Relaxed surfaces of Sc2SbTe (R-3m)

Miller indices refer to the conventional cell with roughly a = 4.2 Å, c = 20.2 Å. A slab's termination, or an adsorbate's site, needn't be the most stable one. Unless it was free, the lattice is the bulk crystal's, which may come from another functional.

A (10-14) slab with Te2 beyond the crystal's formula (Sb8Sc16Te10), relaxed in r2SCAN+rVV10:
34
Lattice="4.1419 0 0 0 16.6095 0 0 0 26.7274" pbc="T T F"
Sb 2.071 6.233 7.393
Te 2.071 2.214 7.482
Te 2.071 10.283 7.488
Sc 0 4.193 7.714
Sc 0 8.296 7.724
Sb 0 16.528 10.238
Sc 2.071 1.931 10.343
Sc 2.071 6.292 10.317
Sc 2.071 10.362 10.349
Te 0 12.513 10.302
Te 0 4.141 10.568
Sb 0 8.306 10.556
Sc 2.071 14.587 10.63
Sc 0 0.071 13.194
Te 2.071 6.214 13.282
Sc 0 12.367 13.279
Sb 2.071 2.066 13.364
Sc 0 8.374 13.448
Sb 2.071 10.37 13.364
Te 2.071 14.527 13.446
Sc 0 4.061 13.533
Sc 2.071 6.154 16.097
Sb 0 12.434 16.171
Te 0 16.6 16.159
Sc 2.071 2.2 16.385
Te 0 8.228 16.425
Sc 2.071 10.379 16.378
Sc 2.071 14.449 16.411
Sb 0 4.213 16.489
Sc 0 12.445 19.004
Sc 0 16.548 19.013
Te 2.071 1.917 19.245
Te 2.071 10.457 19.239
Sb 2.071 14.508 19.334
